Relaxed point defects in Cu2SiS3 (Cc)

Each is one defect in a periodic cell, named by the atoms that it adds and removes. Nearby atoms may have rearranged, and its site needn't be the most stable one. Unless it was free, the lattice is the bulk crystal's, which may come from another functional.

One S vacancy (Cu16S23Si8, charge -2), loosely relaxed in r2SCAN:
47
Lattice="-5.0807 5.5519 6.0114 -5.0807 -5.5519 6.0114 7.5344 5.5519 5.9096" pbc="T T T"
Cu -0.993 -1.025 3.09
S 1.357 2.468 3.606
S -1.942 0.953 3.715
Cu -1.618 -2.27 5.635
Cu 0.982 2.98 5.881
Cu -4.481 -4.886 5.953
Cu -1.916 1.235 6.012
Si -4.897 -0.991 6.096
Cu -5.046 2.705 6.073
Si 4.513 4.645 6.077
S 3.312 2.997 6.603
S 6.549 4.645 6.648
S -2.889 -0.795 6.7
S -0.166 4.788 6.714
Si -2.466 5.202 6.708
S 0.292 0.882 6.845
S -2.965 3.054 6.908
Cu -5.875 -2.805 8.862
Cu 3.421 2.764 8.857
Cu 0.303 4.609 8.94
Cu -2.88 -1.086 9.01
Si -2.612 6.233 9.008
Cu 0.289 8.336 9.039
Si -5.943 0.727 9.093
Si 0.41 0.95 9.08
Cu -2.883 2.68 9.13
Si 3.565 6.508 9.066
S 2.434 0.875 9.611
S -6.999 2.52 9.617
S -6.941 -0.994 9.695
S -3.927 0.806 9.749
S -0.631 2.657 9.706
S 2.511 8.208 9.683
S -0.675 -0.836 9.843
S 2.507 4.688 9.764
S -0.659 6.453 9.845
S -3.858 4.596 9.976
Cu -0.499 2.723 11.994
Cu -3.909 0.902 12.066
Si -3.716 4.597 12.142
Cu -0.724 6.583 12.112
S 1.785 2.704 12.49
S -1.678 4.582 12.66
S 1.528 6.337 12.75
S -1.657 0.888 12.824
S -4.789 2.891 12.773
Cu -1.57 4.556 14.934

One Si vacancy (Cu16S24Si7, charge -4), relaxed in r2SCAN:
47
Lattice="-5.0807 5.5519 6.0114 -5.0807 -5.5519 6.0114 7.5344 5.5519 5.9096" pbc="T T T"
Cu -0.977 -0.968 3.037
S -2.004 0.932 3.728
S 1.227 2.668 3.703
Cu -1.915 0.86 6.049
Cu 1.25 2.74 5.968
Cu -5.176 -4.499 6.125
Cu -1.897 -2.754 6.115
Cu -5.086 2.646 6.07
Si -1.837 4.62 6.102
Si 4.536 4.62 6.083
S 3.461 2.903 6.642
S 6.557 4.591 6.643
S -2.832 2.858 6.682
S 0.193 4.616 6.69
S -2.91 -0.937 6.77
S 0.335 0.836 6.856
Cu -6.124 -2.751 8.89
Cu 3.488 2.852 8.938
Cu -2.85 -0.95 8.964
Si -5.947 1.008 9.026
Cu -2.862 2.805 8.962
Cu 0.35 4.631 8.98
Cu 0.322 8.38 9.013
Si 0.424 0.955 9.096
Si 3.492 6.37 9.063
Si -2.772 6.535 9.117
S 2.438 0.934 9.674
S -3.927 0.95 9.719
S -0.648 2.664 9.655
S -0.752 6.49 9.708
S 2.515 8.178 9.665
S -6.973 2.667 9.836
S 2.479 4.707 9.763
S -6.989 -0.832 9.894
S -0.68 -0.825 9.856
S -3.826 4.711 9.872
Cu -3.822 0.929 11.983
Cu -0.513 2.665 11.993
Si -3.678 4.585 12.135
Cu -0.616 6.513 12.058
S 1.565 3.002 12.622
S -1.653 4.568 12.641
S -4.717 2.872 12.732
S -1.635 0.846 12.779
S -7.967 0.87 12.888
S 1.504 6.343 12.87
Cu -1.648 4.57 14.957

One Si vacancy (Cu16S24Si7, charge -3, atomic moments summing to 0.8 μB), relaxed in r2SCAN:
47
Lattice="-5.0807 5.5519 6.0114 -5.0807 -5.5519 6.0114 7.5344 5.5519 5.9096" pbc="T T T"
Cu -0.989 -0.969 3.038
S -2.007 0.934 3.734
S 1.246 2.657 3.708
Cu -1.968 0.845 6.05
Cu 1.239 2.721 5.973
Cu -5.099 2.668 6.069
Si -1.818 4.609 6.095
Si 4.517 4.623 6.078
S 3.45 2.91 6.643
S 6.539 4.607 6.641
S -2.851 2.875 6.691
S 0.207 4.616 6.682
S -2.938 -0.995 6.752
S 0.29 0.817 6.846
Cu -6.074 -2.774 8.916
Cu -2.842 -0.953 8.943
Cu 3.489 2.855 8.936
Si -5.944 1.006 9.022
Cu -2.853 2.799 8.97
Cu 0.349 4.635 8.972
Cu 0.326 8.37 9.016
Si 0.415 0.953 9.097
Si 3.481 6.386 9.062
Si -2.762 6.512 9.125
S -3.922 0.942 9.714
S 2.429 0.944 9.667
S -0.64 2.674 9.661
S 2.481 4.714 9.749
S -0.747 6.485 9.714
S 2.513 8.191 9.667
S -0.689 -0.831 9.844
S -6.974 2.664 9.833
S -6.988 -0.83 9.891
S -3.834 4.7 9.869
Cu -3.797 0.934 11.984
Cu 2.351 1.057 12.041
Cu -0.484 2.724 11.986
Cu -6.951 2.77 12.121
Si -3.69 4.581 12.124
Cu -0.611 6.527 12.062
S -4.727 2.863 12.734
S 1.618 3.016 12.659
S -1.664 4.593 12.655
S -1.61 0.88 12.776
S -7.967 0.838 12.892
S 1.511 6.352 12.864
Cu -1.649 4.582 14.967

One interstitial S atom (Cu16S25Si8, charge -2), relaxed in r2SCAN:
49
Lattice="-5.0807 5.5519 6.0114 -5.0807 -5.5519 6.0114 7.5344 5.5519 5.9096" pbc="T T T"
Cu -0.998 -1.028 2.894
S -2.051 1.021 3.245
S 1.334 2.741 3.667
S 0.401 -0.189 4.552
Cu -1.669 0.616 5.434
Cu -4.913 2.686 5.994
Cu 1.224 2.811 5.971
Si -4.928 -0.899 6.074
Si 4.532 4.593 6.064
Cu -4.97 -4.541 6.155
S -2.645 2.508 6.296
S -2.887 -0.872 6.616
S 3.447 2.906 6.669
Si -2.001 4.535 6.665
S 0.133 4.606 6.783
S 0.414 0.945 7.216
S -3.048 4.372 8.548
Cu -2.493 2.127 8.555
Cu -2.831 -0.899 8.93
Cu 3.464 2.83 8.936
Si 3.446 6.561 8.903
Cu -5.895 -2.605 8.972
Si -2.816 6.455 9.018
Si -5.961 0.851 9.099
Cu 0.313 4.646 9.069
Cu 0.222 8.375 9.082
Si 0.561 0.995 9.321
S -6.951 2.633 9.628
S 2.441 8.243 9.615
S -3.941 0.905 9.72
S 2.585 0.934 9.797
S -0.603 2.659 9.789
S 2.49 4.737 9.752
S -0.794 6.51 9.75
S -6.972 -0.842 9.877
S -0.654 -0.799 9.885
Cu -6.853 2.862 11.867
Cu -3.972 0.929 11.991
Cu -0.735 2.747 12.034
Cu -0.7 6.502 12.026
Si -3.852 4.669 12.339
S 1.514 10.139 12.548
S 1.539 2.959 12.594
S -1.765 0.821 12.701
S -7.858 1.104 12.738
S -1.768 4.623 12.688
S 1.515 6.41 12.747
S -4.802 2.86 12.841
Cu -1.564 4.593 14.967

One interstitial Cu atom (Cu17S24Si8, charge +1), relaxed in r2SCAN:
49
Lattice="-5.0807 5.5519 6.0114 -5.0807 -5.5519 6.0114 7.5344 5.5519 5.9096" pbc="T T T"
Cu -0.975 -0.991 3.004
Cu -0.854 2.782 3.016
S -1.931 0.921 3.741
S 1.337 2.731 3.692
Cu -5.003 -4.602 6.036
Cu -1.844 0.91 6.032
Cu 1.292 2.709 5.964
Si -4.93 -0.991 6.142
Cu -5.09 2.696 6.087
Si -1.74 4.633 6.126
Si 4.53 4.575 6.079
S 6.557 4.625 6.636
S -2.897 -0.978 6.7
S -2.845 2.888 6.652
S 3.482 2.861 6.67
S 0.275 4.593 6.688
S 3.461 6.362 6.837
S 0.365 0.821 6.878
Cu -2.081 1.637 8.446
Cu -4.03 3.053 8.63
Cu 3.466 2.812 8.933
Cu -2.773 -0.88 8.985
Cu 0.308 4.562 8.975
Cu 0.366 8.328 8.974
Si -5.946 0.901 9.118
Si 0.535 0.889 9.126
Si -2.708 6.547 9.127
Si 3.573 6.472 9.085
S 2.552 0.88 9.672
S -3.916 0.973 9.733
S -6.972 2.627 9.746
S -0.537 2.595 9.711
S -0.691 6.459 9.682
S 2.53 8.186 9.696
S -0.602 -0.887 9.845
S 2.491 4.681 9.815
S -6.949 -0.896 9.899
S -3.869 4.847 9.925
Cu -3.789 0.954 12.039
Cu -6.918 2.701 12.016
Cu -0.638 2.671 11.98
Cu -0.687 6.481 11.959
Si -3.665 4.58 12.13
S 1.559 2.85 12.662
S -4.741 2.879 12.715
S -1.644 4.563 12.674
S 1.498 6.341 12.797
S -7.918 0.839 12.892
Cu -1.581 4.519 14.961

One interstitial Si atom (Cu16S24Si9, charge +4), loosely relaxed in r2SCAN:
49
Lattice="-5.0807 5.5519 6.0114 -5.0807 -5.5519 6.0114 7.5344 5.5519 5.9096" pbc="T T T"
Cu -0.934 -0.958 3.02
Cu -0.857 2.758 2.987
S 1.341 2.8 3.645
S -1.919 0.931 3.778
Cu 1.332 2.765 5.9
Cu -5.03 -4.595 6.028
Si -4.98 -0.991 6.094
Cu -1.881 0.969 6.07
Cu -5.113 2.71 6.066
Si 4.545 4.596 6.122
Si -1.691 4.756 6.092
S -2.872 2.988 6.633
S -2.934 -0.996 6.65
S 3.475 2.882 6.667
S 0.306 4.62 6.674
S 6.581 4.636 6.656
S 0.449 0.875 6.851
Si -2.133 1.444 8.351
Cu -3.81 3.059 8.693
Cu 3.474 2.845 8.92
Cu 0.249 4.556 8.95
Cu -2.69 -0.82 8.984
Cu 0.387 8.313 8.964
Si 0.611 0.826 9.082
Si -5.993 0.925 9.076
Si 3.571 6.496 9.085
Si -2.689 6.603 9.108
S -0.629 2.546 9.616
S 2.59 0.913 9.686
S -6.962 2.666 9.715
S -0.683 6.47 9.691
S 2.539 8.217 9.701
S -3.922 1.032 9.828
S 2.459 4.698 9.781
S -6.935 -0.876 9.881
S -0.554 -0.899 9.856
S -3.867 4.905 9.918
Cu -0.633 2.747 11.893
Cu -6.895 2.72 11.975
Cu -0.683 6.523 11.954
Cu -3.759 1.001 12.147
Si -3.639 4.594 12.112
S 1.513 2.845 12.634
S -4.748 2.92 12.713
S -1.624 4.599 12.669
S -1.573 0.86 12.848
S 1.512 6.363 12.783
S -7.926 0.899 12.868
Cu -1.586 4.535 14.938

One interstitial Si atom (Cu16S24Si9, charge +2), relaxed in r2SCAN:
49
Lattice="-5.0807 5.5519 6.0114 -5.0807 -5.5519 6.0114 7.5344 5.5519 5.9096" pbc="T T T"
Cu -0.918 -0.943 3.059
S -1.975 0.967 3.659
S 1.248 2.661 3.686
Cu -2.406 1.087 5.826
Cu 1.362 2.766 5.942
Cu -4.999 -4.613 6.051
Si -5.033 -0.968 6.092
Si 4.571 4.586 6.146
Si -1.72 4.721 6.074
S -2.961 -0.988 6.623
S 0.286 4.621 6.65
S 3.503 2.882 6.708
S -2.93 3.078 6.728
S 6.596 4.625 6.695
S 0.469 0.878 6.818
Si -2.077 0.967 8.102
Cu 0.305 4.65 8.932
Cu -6.007 -2.69 9
Cu 3.458 2.826 8.967
Si 3.524 6.518 9.025
Cu -2.733 -1.078 9.063
Si 0.435 0.948 9.075
Si -5.96 0.969 9.077
Cu -2.767 2.996 9.079
Si -2.717 6.53 9.108
S 2.513 8.246 9.645
S 2.445 0.945 9.694
S -3.895 0.969 9.712
S -6.953 2.685 9.726
S -0.706 6.517 9.677
S -0.56 2.741 9.75
S 2.467 4.715 9.777
S -0.582 -0.888 9.926
S -6.97 -0.825 9.864
S -3.841 4.787 9.895
Cu 2.429 8.278 11.893
Cu -3.791 0.988 12.034
Cu -6.877 2.731 11.991
Cu -0.623 2.711 12.005
Cu -0.676 6.523 11.954
Si -3.616 4.626 12.132
S -4.718 2.923 12.699
S 1.56 2.852 12.654
S -1.603 4.604 12.687
S -1.627 0.836 12.813
S 1.504 6.405 12.769
S -7.906 0.898 12.874
Cu -4.739 2.827 14.967
Cu -1.624 4.625 14.963

One interstitial Si atom (Cu16S24Si9, charge +3, atomic moments summing to 0.8 μB), relaxed in r2SCAN:
49
Lattice="-5.0807 5.5519 6.0114 -5.0807 -5.5519 6.0114 7.5344 5.5519 5.9096" pbc="T T T"
Cu -0.908 -0.971 3.014
S 1.33 2.78 3.653
S -1.921 0.926 3.762
Cu 1.329 2.753 5.909
Cu -5.016 -4.591 6.041
Cu -1.865 0.96 6.05
Si -4.979 -0.985 6.099
Cu -5.115 2.698 6.057
Si 4.554 4.597 6.118
Si -1.706 4.75 6.092
S -2.875 2.991 6.614
S -2.944 -0.988 6.665
S 3.484 2.889 6.666
S 0.295 4.61 6.67
S 6.586 4.633 6.652
S 0.449 0.863 6.842
Si -2.103 1.432 8.353
Cu -3.81 3.034 8.681
Cu 3.472 2.854 8.92
Cu -5.946 -2.781 8.997
Cu -2.714 -0.835 9.016
Cu 0.265 4.577 8.95
Cu 0.386 8.332 8.962
Si 0.611 0.845 9.088
Si -6.006 0.929 9.084
Si 3.575 6.496 9.082
Si -2.687 6.599 9.105
S -0.597 2.575 9.625
S 2.586 0.917 9.685
S -6.968 2.673 9.72
S -0.684 6.486 9.684
S 2.541 8.215 9.691
S -3.959 1.024 9.828
S 2.462 4.702 9.784
S -6.94 -0.88 9.878
S -0.551 -0.888 9.863
S -3.849 4.889 9.91
Cu -0.638 2.735 11.901
Cu -6.912 2.731 11.983
Cu -0.68 6.524 11.956
Cu -3.773 0.991 12.143
Si -3.632 4.59 12.113
S 1.519 2.854 12.633
S -4.752 2.924 12.709
S -1.62 4.597 12.665
S -1.583 0.855 12.846
S 1.498 6.365 12.786
S -7.924 0.898 12.875
Cu -1.578 4.541 14.942

One interstitial Si atom (Cu16S24Si9, charge +1, atomic moments summing to 0.7 μB), loosely relaxed in r2SCAN:
49
Lattice="-5.0807 5.5519 6.0114 -5.0807 -5.5519 6.0114 7.5344 5.5519 5.9096" pbc="T T T"
Cu -0.908 -0.954 3.086
S 1.249 2.673 3.615
S -1.969 0.956 3.658
Cu -2.269 1.06 5.845
Cu 1.402 2.897 5.848
Cu -5.033 -4.625 6.041
Si -1.746 4.73 6.041
Si -5.014 -0.975 6.108
Si 4.569 4.522 6.214
S -2.96 -1.002 6.631
S -2.918 3.088 6.644
S 0.554 0.972 6.667
S 6.599 4.61 6.731
S 0.259 4.663 6.652
S 3.471 2.845 6.79
S 3.446 6.352 6.84
Si -1.849 0.94 8.099
Cu 0.296 4.651 8.935
Cu -6.025 -2.699 8.99
Cu 3.415 2.769 9.047
Cu -2.704 2.952 8.987
Si 3.525 6.505 9.046
Cu -2.76 -0.991 9.119
Si 0.306 0.891 9.065
Si -5.922 0.968 9.089
Si -2.719 6.528 9.076
S 2.509 8.232 9.644
S 2.346 0.898 9.683
S -3.889 0.977 9.747
S -6.96 2.667 9.726
S -0.718 6.524 9.68
S -6.979 -0.814 9.833
S -0.565 2.766 9.793
S -3.81 4.746 9.83
S 2.464 4.705 9.798
S -0.616 -0.961 10.069
Cu 2.425 8.283 11.89
Cu -6.867 2.74 11.985
Cu -0.67 2.694 12.05
Cu -0.67 6.529 11.969
Cu -3.808 1.042 12.055
Si -3.631 4.687 12.075
S 1.536 2.85 12.642
S -4.724 2.989 12.711
S -1.625 4.612 12.679
S -7.92 0.912 12.849
S 1.521 6.404 12.776
Cu -4.749 2.837 14.976
Cu -1.656 4.625 14.953

S in place of one Cu atom (Cu15S25Si8, charge +1), loosely relaxed in r2SCAN:
48
Lattice="-5.0807 5.5519 6.0114 -5.0807 -5.5519 6.0114 7.5344 5.5519 5.9096" pbc="T T T"
S -1.69 2.513 2.82
Cu -0.802 -0.961 2.986
S 1.312 2.642 3.687
S -2.021 0.785 3.825
Cu 1.301 2.74 5.934
Cu -4.956 -4.634 6.009
Cu -1.88 0.991 6.106
Cu -5.049 2.72 6.069
Si 4.528 4.596 6.07
Si -4.935 -0.909 6.154
Si -1.759 4.681 6.163
S 6.565 4.636 6.632
S -2.895 -0.906 6.712
S -2.831 2.935 6.696
S 3.482 2.894 6.688
S 0.275 4.609 6.68
S 0.334 0.847 6.835
S -2.815 6.438 6.95
Cu -2.877 -0.985 9.003
Cu -2.868 2.803 8.962
Cu 3.497 2.846 8.95
Cu 0.284 4.556 8.958
Si 3.444 6.472 9.038
Si 0.408 0.942 9.084
Si -5.901 1.017 9.201
Si -2.662 6.541 9.178
S 2.431 0.958 9.636
S -0.68 2.644 9.634
S -3.871 0.931 9.718
S -0.643 6.46 9.722
S 2.474 8.197 9.708
S -0.67 -0.844 9.838
S -6.935 2.766 9.766
S 2.438 4.685 9.821
S -3.758 4.717 9.87
S -7.152 -0.543 10.049
Cu -0.695 2.74 11.88
Cu -3.817 0.969 11.998
Cu -0.648 6.526 11.999
Cu -6.938 2.763 12.054
Si -3.68 4.597 12.109
S 1.579 2.833 12.436
S -4.743 2.896 12.721
S -1.658 4.61 12.675
S -1.631 0.845 12.823
S 1.516 6.396 12.859
Cu -1.753 4.569 14.936
Cu -4.786 2.824 14.992

Cu in place of one S atom (Cu17S23Si8, charge +1), relaxed in r2SCAN:
48
Lattice="-5.0807 5.5519 6.0114 -5.0807 -5.5519 6.0114 7.5344 5.5519 5.9096" pbc="T T T"
Cu -0.861 2.773 3.035
Cu -0.954 -1.045 3.101
S -1.951 0.902 3.734
S 1.251 2.686 3.829
Cu -1.673 -2.438 5.769
Cu -1.859 0.969 6.009
Cu -4.973 2.71 6.018
Si -4.915 -0.952 6.13
Cu 1.254 2.795 6.085
Si 4.531 4.598 6.089
Si -1.892 4.74 6.092
S -2.815 2.918 6.688
S 3.467 2.871 6.661
S 6.564 4.558 6.69
S 0.18 4.66 6.671
S -2.918 -0.929 6.791
S 0.301 0.833 6.859
Cu 3.383 2.781 8.906
Cu -2.837 2.856 8.94
Cu 0.214 4.629 8.939
Cu 0.306 8.317 9.001
Cu -2.896 -0.978 9.093
Si -5.891 0.872 9.122
Si 0.382 0.921 9.099
Si -2.797 6.531 9.099
Si 3.561 6.473 9.064
S 2.432 0.871 9.625
S -3.877 0.972 9.7
S -7.041 2.564 9.697
S -0.648 2.655 9.689
S -0.765 6.489 9.735
S 2.503 8.187 9.654
S -6.967 -0.912 9.822
S 2.462 4.681 9.805
S -0.664 -0.874 9.861
S -3.833 4.709 9.893
Cu 2.167 0.938 11.834
Cu -3.836 0.95 11.984
Cu -0.587 2.702 11.953
Cu -0.658 6.491 11.997
Si -3.689 4.601 12.109
S -4.741 2.882 12.738
S 1.595 2.861 12.698
S -1.657 4.582 12.678
S -1.64 0.83 12.828
Cu -8.029 1.095 12.806
S 1.537 6.38 12.781
Cu -1.584 4.541 14.939

Cu in place of one S atom (Cu17S23Si8, charge -1), loosely relaxed in r2SCAN:
48
Lattice="-5.0807 5.5519 6.0114 -5.0807 -5.5519 6.0114 7.5344 5.5519 5.9096" pbc="T T T"
Cu -0.785 2.69 2.985
Cu -0.918 -1.077 3.099
S -1.94 0.87 3.703
S 1.238 2.769 3.974
Cu -1.661 -2.47 5.806
Cu -1.876 0.958 5.984
Cu -4.973 2.687 6.025
Si -1.988 4.762 5.991
Si -4.913 -0.975 6.134
Si 4.523 4.578 6.099
Cu 1.162 2.8 6.212
S -2.81 2.884 6.681
S 3.439 2.9 6.712
S 0.079 4.684 6.714
S -2.916 -0.935 6.784
S 0.28 0.807 6.859
Cu 3.403 2.83 8.967
Cu -2.87 2.907 8.953
Cu 0.207 4.642 9
Si -2.794 6.74 9.036
Cu 0.313 8.328 9.005
Cu -2.888 -0.968 9.093
Si -5.889 0.838 9.113
Si 0.379 0.92 9.076
Si 3.569 6.481 9.06
S 2.427 0.879 9.571
S 2.527 8.199 9.65
S -6.91 -0.98 9.705
S -3.875 0.991 9.698
S -7.017 2.539 9.711
S -0.654 2.646 9.682
S 2.451 4.708 9.817
S -0.767 6.528 9.78
S -0.662 -0.871 9.863
S -3.82 4.779 9.894
Cu 2.213 0.867 11.783
Cu -3.852 0.907 11.993
Cu -0.587 2.69 11.956
Cu -0.658 6.53 12.034
Si -3.678 4.597 12.069
S 1.627 2.815 12.64
S -4.714 2.88 12.736
S -1.653 4.579 12.655
S 1.481 10.094 12.689
S -1.64 0.828 12.824
Cu -8.022 1.023 12.833
S 1.541 6.366 12.78
Cu -1.566 4.552 14.93

Cu in place of one S atom (Cu17S23Si8, charge -3), loosely relaxed in r2SCAN:
48
Lattice="-5.0807 5.5519 6.0114 -5.0807 -5.5519 6.0114 7.5344 5.5519 5.9096" pbc="T T T"
Cu -0.819 2.698 2.962
Cu -0.881 -1.173 3.26
S -2.004 0.833 3.565
S 1.25 2.759 3.902
Cu -1.781 0.677 5.828
Si 4.697 5.032 5.946
Si -4.975 -0.995 6.131
Si -1.884 4.601 6.08
Cu -4.761 2.593 6.154
Cu 1.496 2.825 6.16
S -2.944 -1.099 6.647
S -2.535 2.606 6.657
S 3.743 3.169 6.703
S 0.206 4.601 6.699
S 0.363 0.868 6.795
Cu -3.448 5.918 6.938
S -5.151 4.553 7.162
Cu -3.005 -0.942 8.917
Cu -2.858 2.835 8.941
Cu 3.481 2.85 8.944
Si -2.789 6.781 8.867
Si 0.325 0.923 9.018
Cu 0.185 4.646 8.983
Si 3.472 6.536 9.034
Cu 0.316 8.38 9.043
Si -5.97 0.867 9.146
S -6.932 -0.979 9.739
S -0.812 -0.819 9.67
S 2.343 0.937 9.652
S -3.942 0.969 9.693
S -0.673 2.658 9.696
S -0.808 6.546 9.73
S 2.41 4.727 9.807
S 2.493 8.243 9.792
S -7.024 2.513 9.952
S -3.762 4.718 10
Cu 1.651 0.648 11.8
Cu -4.05 0.998 11.991
Cu -0.714 2.745 11.993
Cu -0.738 6.658 12.004
Si -3.681 4.586 12.128
Cu -7.161 2.273 12.426
S 1.516 2.826 12.609
S -1.66 4.672 12.743
S -4.843 2.947 12.784
S 1.527 6.389 12.797
S -1.892 0.974 12.874
Cu -1.625 4.601 15.026

Cu in place of one S atom (Cu17S23Si8, charge -2, atomic moments summing to 0.8 μB), loosely relaxed in r2SCAN:
48
Lattice="-5.0807 5.5519 6.0114 -5.0807 -5.5519 6.0114 7.5344 5.5519 5.9096" pbc="T T T"
Cu -0.832 2.708 2.99
Cu -0.864 -1.162 3.2
S -1.988 0.817 3.571
S 1.251 2.753 3.886
Cu -1.786 0.673 5.831
Si 4.672 5.002 5.967
Si -4.972 -0.991 6.143
Cu -4.793 2.564 6.124
Cu 1.467 2.831 6.139
Si -1.882 4.554 6.122
S -2.944 -1.09 6.678
S -2.577 2.58 6.67
S 3.71 3.153 6.704
S 0.199 4.611 6.709
S 0.357 0.869 6.795
Cu -3.459 5.929 6.911
S -5.164 4.553 7.077
Cu -2.856 2.835 8.946
Cu 3.489 2.848 8.949
Si -2.758 6.784 8.869
Cu -2.981 -0.939 8.953
Si 0.33 0.933 9.019
Cu 0.19 4.652 8.989
Si 3.486 6.513 9.036
Cu 0.324 8.389 9.024
Si -5.964 0.86 9.175
S -0.788 -0.815 9.708
S 2.345 0.941 9.652
S -3.936 0.968 9.708
S -0.673 2.665 9.691
S -0.79 6.558 9.722
S -6.951 -0.977 9.794
S 2.415 4.718 9.816
S 2.502 8.227 9.765
S -7.015 2.527 9.956
S -3.746 4.741 9.961
Cu 1.616 0.685 11.804
Cu -4.041 1.002 12.001
Cu -0.7 2.741 11.979
Cu -0.746 6.65 12.005
Si -3.672 4.606 12.107
Cu -7.153 2.297 12.383
S 1.51 2.842 12.642
S -1.657 4.666 12.738
S -4.829 2.96 12.765
S 1.504 6.376 12.822
S -1.872 0.964 12.865
Cu -1.627 4.6 15.022

Cu in place of one S atom (Cu17S23Si8, charge -4, atomic moments summing to 0.5 μB), loosely relaxed in r2SCAN:
48
Lattice="-5.0807 5.5519 6.0114 -5.0807 -5.5519 6.0114 7.5344 5.5519 5.9096" pbc="T T T"
Cu -0.791 2.718 2.947
Cu -0.88 -1.178 3.342
S -1.992 0.847 3.557
S 1.291 2.732 3.83
Cu -1.751 0.683 5.805
Si 4.76 5.061 5.95
Si -4.984 -0.95 6.135
Cu 1.509 2.788 6.082
Cu -4.794 2.575 6.196
Si -1.909 4.548 6.189
S -2.961 -1.037 6.638
S -2.569 2.551 6.704
S 3.743 3.202 6.693
S 0.212 4.543 6.7
S 0.378 0.837 6.781
Cu -3.521 5.861 6.909
S -5.282 4.515 7.174
Si -2.629 6.972 8.586
Cu -3.009 -0.921 8.913
Cu 3.483 2.865 8.932
Si 0.316 0.912 8.996
Cu -2.875 2.816 8.982
Cu 0.207 4.641 8.98
Si 3.481 6.561 9.044
Cu 0.371 8.401 9.107
Si -5.996 0.845 9.179
S -0.815 -0.821 9.644
S 2.343 0.944 9.619
S -3.97 0.952 9.722
S -0.67 2.65 9.692
S -0.788 6.551 9.682
S -6.932 -0.994 9.767
S 2.418 4.747 9.812
S 2.527 8.266 9.827
S -7.051 2.498 9.989
S -3.786 4.65 10.048
Cu 1.69 0.698 11.769
Cu -4.054 0.964 12.023
Cu -0.707 2.752 11.995
Cu -0.805 6.684 11.963
Si -3.694 4.512 12.116
Cu -7.156 2.299 12.438
S 1.523 2.858 12.597
S -1.663 4.672 12.738
S 1.465 6.398 12.82
S -1.891 0.989 12.905
S -4.84 2.903 12.851
Cu -1.601 4.612 15.017

Cu in place of one Si atom (Cu17S24Si7, charge -3), relaxed in r2SCAN:
48
Lattice="-5.0807 5.5519 6.0114 -5.0807 -5.5519 6.0114 7.5344 5.5519 5.9096" pbc="T T T"
Cu -0.969 -0.972 3.042
S 1.236 2.664 3.698
S -2.012 0.905 3.756
Cu -5.052 2.705 6.035
Cu 1.245 2.735 5.963
Cu -5.087 -4.567 6.077
Cu -4.911 -0.914 6.13
Cu -1.888 0.928 6.063
Si -1.826 4.62 6.092
Si 4.529 4.617 6.084
S 3.446 2.906 6.638
S -2.841 2.877 6.688
S 0.197 4.613 6.669
S 6.543 4.597 6.656
S -2.785 -0.935 6.81
S 0.343 0.836 6.859
Cu 3.486 2.84 8.92
Cu -6.098 -2.767 8.997
Cu -2.839 -0.952 9.029
Si -5.95 1.006 9.048
Cu -2.861 2.812 8.965
Cu 0.315 4.622 8.956
Si 0.43 0.956 9.099
Si 3.502 6.394 9.056
Si -2.769 6.521 9.114
S -3.926 0.949 9.703
S 2.448 0.936 9.67
S -0.651 2.665 9.653
S 2.461 4.7 9.731
S -0.745 6.493 9.688
S 2.516 8.185 9.655
S -6.985 2.669 9.83
S -6.99 -0.833 9.879
S -0.657 -0.828 9.86
S -3.829 4.709 9.867
Cu -3.832 0.932 11.971
Cu -0.599 2.694 11.959
Cu -0.652 6.527 12.011
Cu -6.951 2.75 12.106
Si -3.678 4.59 12.126
S -1.653 4.594 12.641
S 1.487 2.835 12.696
S -4.708 2.873 12.727
S -1.649 0.84 12.78
S -7.961 0.859 12.881
S 1.472 6.435 12.854
Cu -1.645 4.576 14.949
Cu -4.752 2.83 15.013

Cu in place of one Si atom (Cu17S24Si7, charge -2, atomic moments summing to 0.9 μB), relaxed in r2SCAN:
48
Lattice="-5.0807 5.5519 6.0114 -5.0807 -5.5519 6.0114 7.5344 5.5519 5.9096" pbc="T T T"
Cu -0.976 -0.974 3.04
Cu -0.987 2.772 3
S 1.241 2.664 3.708
S -2.012 0.906 3.759
Cu -5.038 2.726 6.039
Cu 1.24 2.726 5.973
Cu -5.089 -4.573 6.072
Cu -4.95 -0.906 6.109
Cu -1.917 0.885 6.069
Si -1.814 4.613 6.093
Si 4.522 4.611 6.078
S 3.441 2.904 6.633
S -2.833 2.877 6.701
S 0.209 4.616 6.67
S 6.533 4.599 6.656
S -2.843 -0.978 6.805
S 0.308 0.824 6.852
Cu 3.488 2.833 8.907
Cu -2.831 -0.953 9.025
Cu -2.845 2.819 8.979
Cu 0.317 4.627 8.955
Si 3.505 6.42 9.044
Si 0.425 0.949 9.098
Si -5.943 1 9.069
Si -2.769 6.516 9.116
S -3.915 0.949 9.704
S 2.442 0.938 9.663
S -0.634 2.673 9.658
S 2.476 4.709 9.698
S -0.746 6.494 9.689
S 2.515 8.194 9.663
S -6.99 2.666 9.822
S -6.988 -0.839 9.881
S -0.663 -0.836 9.85
S -3.836 4.708 9.864
Cu -3.826 0.944 11.976
Cu -0.576 2.714 11.955
Cu -0.656 6.526 12.011
Cu -6.936 2.751 12.096
Si -3.687 4.592 12.115
S 1.525 2.839 12.717
S -4.724 2.878 12.728
S -1.659 4.599 12.652
S -1.633 0.856 12.774
S -7.964 0.847 12.882
S 1.464 6.467 12.864
Cu -4.746 2.825 15.012
Cu -1.642 4.579 14.956
